Relaxed crystal structures

LiBrO3 (Pnma), relaxed in r2SCAN:
{"group": "Pnma", "cell": {"a": 5.977, "b": 7.794, "c": 5.037}, "sites": [["Li", "4b", 0, 0, 0.5], ["Br", "4c", 0.0406, 0.25, 0.9834], ["O", "4c", 0.0869, 0.25, 0.3093], ["O", "8d", 0.1849, 0.0837, 0.8618]]}

LiBrO3 (R3m), relaxed in r2SCAN:
{"group": "R3m", "cell": {"a": 5.592, "c": 9.088}, "sites": [["Li", "3a", 0, 0, 0.92], ["Br", "3a", 0, 0, 0.5672], ["O", "9b", 0.1554, 0.8446, 0.4908]]}

K2(ClO2)(ClO4) (P21/m), relaxed in r2SCAN:
{"group": "P2_1/m", "cell": {"a": 8.239, "b": 5.792, "c": 7.132, "beta": 89.84}, "sites": [["K", "2e", 0.1709, 0.25, 0.1794], ["K", "2e", 0.6509, 0.25, 0.4034], ["Cl", "2e", 0.1007, 0.25, 0.697], ["Cl", "2e", 0.5417, 0.25, 0.8728], ["O", "2e", 0.9458, 0.25, 0.6028], ["O", "2e", 0.2315, 0.25, 0.5611], ["O", "4f", 0.1137, 0.0455, 0.8144], ["O", "4f", 0.5757, 0.0291, 0.7518]]}

Li2(ClO2)(ClO4) (Pmn21), relaxed in r2SCAN:
{"group": "Pmn2_1", "cell": {"a": 6.259, "b": 8.809, "c": 4.622}, "sites": [["Li", "4b", 0.2469, 0.7489, 0.025], ["Cl", "2a", 0, 0.9167, 0.5259], ["Cl", "2a", 0, 0.4387, 0.9491], ["O", "2a", 0, 0.9059, 0.8384], ["O", "2a", 0, 0.075, 0.4401], ["O", "4b", 0.1894, 0.843, 0.4158], ["O", "2a", 0, 0.6163, -0.0567], ["O", "2a", 0, 0.3737, 0.6309]]}

Li2(ClO2)(ClO4) (P1), relaxed in r2SCAN:
{"group": "P1", "cell": {"a": 6.293, "b": 8.663, "c": 4.681, "alpha": 92.16, "beta": 89.74, "gamma": 90.59}, "sites": [["Li", "1a", 0.25, 0.749, 0.035], ["Li", "1a", 0.7344, 0.7362, 0.0159], ["Li", "1a", 0.2916, 0.2247, 0.4807], ["Li", "1a", 0.7778, 0.2703, 0.3967], ["Cl", "1a", -0.0085, 0.9112, 0.5236], ["Cl", "1a", 0.5274, 0.0627, -0.0445], ["Cl", "1a", 0.0406, 0.4234, 0.9036], ["Cl", "1a", 0.4982, 0.5621, 0.469], ["O", "1a", -0.0219, 0.8998, 0.8314], ["O", "1a", -0.0037, 0.0723, 0.4504], ["O", "1a", 0.1841, 0.8379, 0.4222], ["O", "1a", 0.8084, 0.8347, 0.3972], ["O", "1a", 0.5422, 0.101, 0.2684], ["O", "1a", 0.4931, 0.8919, 0.9224], ["O", "1a", 0.3301, 0.1373, 0.8606], ["O", "1a", -0.0011, 0.5935, 0.9359], ["O", "1a", 0.0448, 0.3846, 0.5887], ["O", "1a", 0.8524, 0.341, 0.0143], ["O", "1a", 0.487, 0.6146, 0.1508], ["O", "1a", 0.5163, 0.3831, 0.4769]]}

Li2(ClO2)(ClO4) (Pmn21), relaxed in r2SCAN:
{"group": "Pmn2_1", "cell": {"a": 12.538, "b": 4.661, "c": 8.724}, "sites": [["Li", "4b", 0.1208, 0.7907, 0.005], ["Li", "4b", 0.3701, 0.7016, 0.9849], ["Cl", "2a", 0, 0.2985, 0.1641], ["Cl", "2a", 0, 0.7088, 0.6831], ["Cl", "4b", 0.2349, 0.2318, 0.8145], ["O", "2a", 0, 0.6085, 0.1544], ["O", "2a", 0, 0.2109, 0.3235], ["O", "4b", 0.0945, 0.1898, 0.0898], ["O", "2a", 0, 0.3944, 0.6156], ["O", "2a", 0, 0.6991, 0.8628], ["O", "4b", 0.2303, 0.9169, 0.8469], ["O", "4b", 0.2491, 0.2646, 0.6449], ["O", "4b", 0.334, 0.3334, 0.889]]}

Li2(ClO2)(ClO4) (P1), relaxed in r2SCAN:
{"group": "P1", "cell": {"a": 6.282, "b": 8.78, "c": 4.838, "alpha": 92.66, "beta": 89.78, "gamma": 90.59}, "sites": [["Li", "1a", 0.26, 0.75, 0.02], ["Li", "1a", 0.7456, 0.7356, -0.072], ["Li", "1a", 0.2622, 0.2281, 0.4755], ["Li", "1a", 0.7618, 0.2616, 0.4178], ["Cl", "1a", -0.0188, 0.9254, 0.4434], ["Cl", "1a", 0.5134, 0.0676, -0.059], ["Cl", "1a", 0.4674, 0.5577, 0.4423], ["Cl", "1a", 0.0173, 0.4388, 0.8939], ["O", "1a", -0.061, 0.9147, 0.7347], ["O", "1a", -0.0031, 0.0868, 0.3799], ["O", "1a", 0.1817, 0.8538, 0.3751], ["O", "1a", 0.8119, 0.8558, 0.2844], ["O", "1a", 0.5226, 0.1065, 0.2451], ["O", "1a", 0.4758, 0.9005, 0.9017], ["O", "1a", 0.3221, 0.1452, 0.8395], ["O", "1a", 0.4844, 0.6105, 0.1534], ["O", "1a", 0.4954, 0.3873, 0.4176], ["O", "1a", 0.6535, 0.6173, 0.5946], ["O", "1a", 0.0218, 0.6171, -0.0896], ["O", "1a", 0.014, 0.3709, 0.5861]]}
